Relaxed structures: Fm-3m Cu(111) on R-3m Bi(0001)

13 cells of Cu(111) on 4 of Bi(0001), with [4-1-3] along [1-210]; the film is strained by −0.6% and −0.6% in the plane and +0.4% along its normal. The learned potential PET-MAD placed the film on the substrate, for up to three pairs of terminations. DFT then relaxed up to 6 Å on each side of the interface, with the rest of the substrate held and the rest of the film rigid, and the same atoms of each slab alone.

The interface (Bi24Cu78), relaxed in r2SCAN+rVV10:
102
Lattice="9.0474 0 0 -4.5237 7.8353 0 0 0 35.84" pbc="T T F"
Bi -0.006 2.616 6.747
Bi 4.518 2.616 6.747
Bi -2.268 6.534 6.747
Bi 2.256 6.534 6.747
Bi 4.516 0.007 8.347
Bi 9.04 0.007 8.347
Bi 2.254 3.924 8.347
Bi 6.778 3.924 8.347
Bi 2.259 1.305 10.894
Bi 6.783 1.305 10.894
Bi -0.003 5.223 10.894
Bi 4.521 5.223 10.894
Bi -0.03 2.628 12.531
Bi 4.501 2.63 12.521
Bi 2.221 6.539 12.524
Bi -2.299 6.551 12.532
Bi 4.535 0.008 14.809
Bi 2.31 3.861 14.805
Bi -2.199 3.961 14.817
Bi 4.471 7.794 14.817
Bi 2.183 1.254 16.46
Bi 6.744 1.38 16.483
Bi 0.08 5.25 16.469
Bi 4.517 5.202 16.501
Cu 0.344 1.065 18.882
Cu 5.213 2.26 18.894
Cu -1.396 2.859 18.89
Cu 1.028 3.465 18.886
Cu 3.472 4.064 18.9
Cu 5.911 4.675 18.907
Cu 1.728 5.877 18.895
Cu 4.161 6.488 18.922
Cu -2.446 7.089 18.895
Cu -0.008 7.681 18.897
Cu 6.955 0.431 18.958
Cu 2.793 1.674 18.973
Cu -0.729 5.277 18.968
Cu 6.265 3.254 20.945
Cu 2.084 4.453 20.942
Cu -3.835 7.477 20.945
Cu 3.132 0.234 20.97
Cu 5.557 0.842 20.968
Cu 8.005 1.444 20.967
Cu 1.384 2.05 20.97
Cu 3.832 2.655 20.963
Cu -0.352 3.849 20.963
Cu 4.518 5.06 20.983
Cu -2.101 5.666 20.965
Cu 0.347 6.268 20.973
Cu 2.779 6.86 20.965
Cu 8.375 0.037 23.02
Cu 1.758 0.639 23.015
Cu 4.197 1.243 23.023
Cu 6.633 1.848 23.014
Cu 0.021 2.448 23.021
Cu 2.459 3.054 23.021
Cu 4.898 3.651 23.017
Cu -1.719 4.258 23.02
Cu 0.721 4.856 23.013
Cu 3.148 5.46 23.02
Cu -3.459 6.068 23.02
Cu -1.023 6.667 23.023
Cu 1.413 7.271 23.021
Cu 7.007 0.449 25.083
Cu 0.395 1.052 25.083
Cu 2.831 1.654 25.083
Cu 5.267 2.257 25.083
Cu -1.345 2.86 25.083
Cu 1.091 3.463 25.083
Cu 3.527 4.065 25.083
Cu 5.963 4.668 25.083
Cu -0.649 5.271 25.083
Cu 1.787 5.873 25.083
Cu 4.223 6.476 25.083
Cu -2.389 7.079 25.083
Cu 0.047 7.682 25.083
Cu 3.183 0.241 27.123
Cu 5.619 0.844 27.123
Cu 8.055 1.446 27.123
Cu 1.444 2.049 27.123
Cu 3.879 2.652 27.123
Cu 6.315 3.254 27.123
Cu -0.296 3.857 27.123
Cu 2.14 4.46 27.123
Cu 4.575 5.063 27.123
Cu -2.036 5.665 27.123
Cu 0.4 6.268 27.123
Cu 2.836 6.871 27.123
Cu -3.776 7.473 27.123
Cu 8.403 0.041 29.16
Cu 1.792 0.644 29.16
Cu 4.228 1.246 29.16
Cu 6.664 1.849 29.16
Cu 0.052 2.452 29.16
Cu 2.488 3.054 29.16
Cu 4.924 3.657 29.16
Cu -1.688 4.26 29.16
Cu 0.748 4.862 29.16
Cu 3.184 5.465 29.16
Cu -3.428 6.068 29.16
Cu -0.992 6.671 29.16
Cu 1.444 7.273 29.16

The strained slab of Fm-3m Cu(111) alone (Cu78), relaxed in r2SCAN+rVV10:
78
Lattice="9.0474 0 0 -4.5237 7.8353 0 0 0 24" pbc="T T F"
Cu 6.943 0.451 6.865
Cu 0.332 1.054 6.865
Cu 2.768 1.657 6.866
Cu 5.204 2.26 6.866
Cu -1.408 2.862 6.865
Cu 1.028 3.464 6.865
Cu 3.464 4.068 6.865
Cu 5.9 4.67 6.866
Cu -0.712 5.273 6.865
Cu 1.724 5.875 6.865
Cu 4.159 6.478 6.865
Cu -2.452 7.081 6.866
Cu -0.016 7.684 6.866
Cu 3.114 0.242 8.91
Cu 5.55 0.845 8.909
Cu 7.986 1.447 8.909
Cu 1.374 2.05 8.909
Cu 3.81 2.653 8.909
Cu 6.246 3.255 8.909
Cu -0.365 3.858 8.909
Cu 2.07 4.461 8.909
Cu 4.506 5.064 8.909
Cu -2.105 5.666 8.909
Cu 0.33 6.269 8.909
Cu 2.766 6.872 8.909
Cu -3.845 7.474 8.909
Cu 8.342 0.038 10.963
Cu 1.73 0.641 10.963
Cu 4.166 1.244 10.963
Cu 6.603 1.846 10.963
Cu -0.01 2.449 10.963
Cu 2.426 3.052 10.963
Cu 4.863 3.654 10.963
Cu -1.749 4.257 10.963
Cu 0.687 4.86 10.963
Cu 3.123 5.462 10.963
Cu -3.489 6.065 10.963
Cu -1.053 6.668 10.963
Cu 1.383 7.27 10.963
Cu 6.961 0.45 13.021
Cu 0.349 1.053 13.021
Cu 2.785 1.656 13.021
Cu 5.221 2.259 13.021
Cu -1.391 2.861 13.021
Cu 1.045 3.464 13.021
Cu 3.481 4.067 13.021
Cu 5.917 4.669 13.021
Cu -0.695 5.272 13.021
Cu 1.741 5.875 13.021
Cu 4.177 6.477 13.021
Cu -2.435 7.08 13.021
Cu 0.001 7.683 13.021
Cu 3.138 0.242 15.06
Cu 5.573 0.845 15.06
Cu 8.009 1.448 15.06
Cu 1.398 2.05 15.06
Cu 3.834 2.653 15.06
Cu 6.269 3.256 15.06
Cu -0.342 3.858 15.06
Cu 2.094 4.461 15.06
Cu 4.529 5.064 15.06
Cu -2.082 5.667 15.06
Cu 0.354 6.269 15.06
Cu 2.789 6.872 15.06
Cu -3.822 7.475 15.06
Cu 8.357 0.042 17.097
Cu 1.746 0.645 17.097
Cu 4.182 1.248 17.097
Cu 6.617 1.85 17.097
Cu 0.006 2.453 17.097
Cu 2.442 3.056 17.097
Cu 4.878 3.658 17.097
Cu -1.734 4.261 17.097
Cu 0.702 4.864 17.097
Cu 3.138 5.467 17.097
Cu -3.474 6.069 17.097
Cu -1.038 6.672 17.097
Cu 1.398 7.275 17.097
